Relaxed structures: Cmcm LaRh(010) on Pnma SrNbO3(010)

2 cells of LaRh(010) on 1 of SrNbO3(010), with [101] along [100]; the film is strained by +1.3% and −2.0% in the plane and +0.8% along its normal. The learned potential PET-MAD placed the film on the substrate, for up to three pairs of terminations. DFT then relaxed up to 6 Å on each side of the interface, with the rest of the substrate held and the rest of the film rigid, and the same atoms of each slab alone.

The interface (8 La, 6 Nb, 18 O, 8 Rh and 6 Sr atoms), relaxed in r2SCAN+rVV10:
46
Lattice="5.6759 0 0 0 5.6838 0 0 0 34.56" pbc="T T F"
O 0.062 0.276 6.847
O 2.923 2.554 6.847
Sr 2.696 0.089 7.006
Sr 5.523 2.749 7.008
O 1.268 4.12 8.681
O 4.104 4.405 8.685
Nb 2.821 2.851 8.832
Nb 5.66 5.675 8.832
O 1.55 1.28 9.023
O 4.391 1.563 9.032
Sr 2.918 0.006 10.905
Sr 0.081 2.835 10.908
O 2.805 3.05 10.851
O 5.65 5.47 10.851
O 1.57 1.27 12.747
O 4.408 1.569 12.745
Nb 2.842 2.849 12.887
Nb 0.005 5.674 12.887
O 1.267 4.107 12.994
O 4.104 4.416 12.986
Sr 2.817 0.017 14.936
O 0.003 0.149 14.882
O 2.853 2.693 14.882
Sr 5.646 2.823 14.939
O 4.264 4.249 16.821
O 1.425 4.275 16.759
O 1.397 1.436 16.935
O 4.234 1.403 16.889
Nb 2.827 2.841 16.988
Nb 5.669 5.682 16.988
La 2.837 0.019 18.868
La 5.663 2.822 18.87
Rh 2.831 2.876 19.611
Rh 5.674 5.652 19.611
Rh 4.252 1.42 21.536
Rh 1.413 4.26 21.55
La 1.415 1.42 22.2
La 4.253 4.263 22.195
La 4.252 1.419 24.738
La 1.414 4.261 24.738
Rh 1.425 1.426 25.277
Rh 4.263 4.268 25.277
Rh 5.671 2.839 27.3
Rh 2.833 5.681 27.3
La 2.83 2.833 27.885
La 5.668 5.675 27.885

The strained slab of Cmcm LaRh(010) alone (8 La and 8 Rh atoms), relaxed in r2SCAN+rVV10:
16
Lattice="5.6759 0 0 0 5.6838 0 0 0 22.4" pbc="T T F"
La 5.673 2.84 6.654
La 2.835 5.682 6.654
Rh 0.002 0.005 7.327
Rh 2.84 2.847 7.327
Rh 4.257 1.424 9.27
Rh 1.419 4.266 9.27
La 1.42 1.423 9.904
La 4.258 4.265 9.904
La 4.255 1.421 12.443
La 1.417 4.263 12.443
Rh 1.427 1.428 12.983
Rh 4.265 4.27 12.983
Rh 5.673 2.841 15.006
Rh 2.836 5.683 15.006
La 2.833 2.836 15.591
La 5.67 5.677 15.591

The interface (8 La, 6 Nb, 18 O, 8 Rh and 6 Sr atoms), relaxed in r2SCAN+rVV10:
46
Lattice="5.6759 0 0 0 5.6838 0 0 0 34.56" pbc="T T F"
O 1.391 1.431 6.638
O 4.231 1.425 6.641
Nb 5.648 0.024 6.712
Nb 2.81 2.834 6.712
O 1.398 4.272 6.746
O 4.234 4.267 6.743
Sr 5.636 2.855 8.532
Sr 2.797 5.68 8.533
O 2.835 2.727 8.649
O 5.674 0.112 8.651
O 1.26 4.108 10.557
O 4.098 4.42 10.554
Nb 2.837 2.849 10.657
Nb 5.674 5.68 10.658
O 1.567 1.271 10.774
O 4.404 1.574 10.775
Sr 2.877 0.004 12.65
Sr 0.04 2.842 12.651
O 2.831 3 12.669
O 5.674 5.529 12.669
O 1.439 1.414 14.565
O 4.277 1.431 14.559
Nb 2.852 2.851 14.696
Nb 0.013 5.679 14.696
O 1.423 4.257 14.777
O 4.261 4.272 14.768
Sr 2.854 0.048 16.556
Sr 0.008 2.798 16.556
O 0.003 0.158 16.711
O 2.859 2.687 16.711
La 0.015 0.023 19.201
La 2.851 2.823 19.201
Rh 0.016 2.867 19.79
Rh 2.852 5.664 19.79
Rh 1.435 1.424 21.804
Rh 4.274 4.266 21.812
La 4.274 1.424 22.422
La 1.436 4.266 22.415
La 1.433 1.422 24.962
La 4.271 4.264 24.962
Rh 4.282 1.429 25.502
Rh 1.444 4.271 25.502
Rh 0.014 0 27.525
Rh 2.852 2.842 27.525
La 0.011 2.837 28.11
La 2.849 5.678 28.11
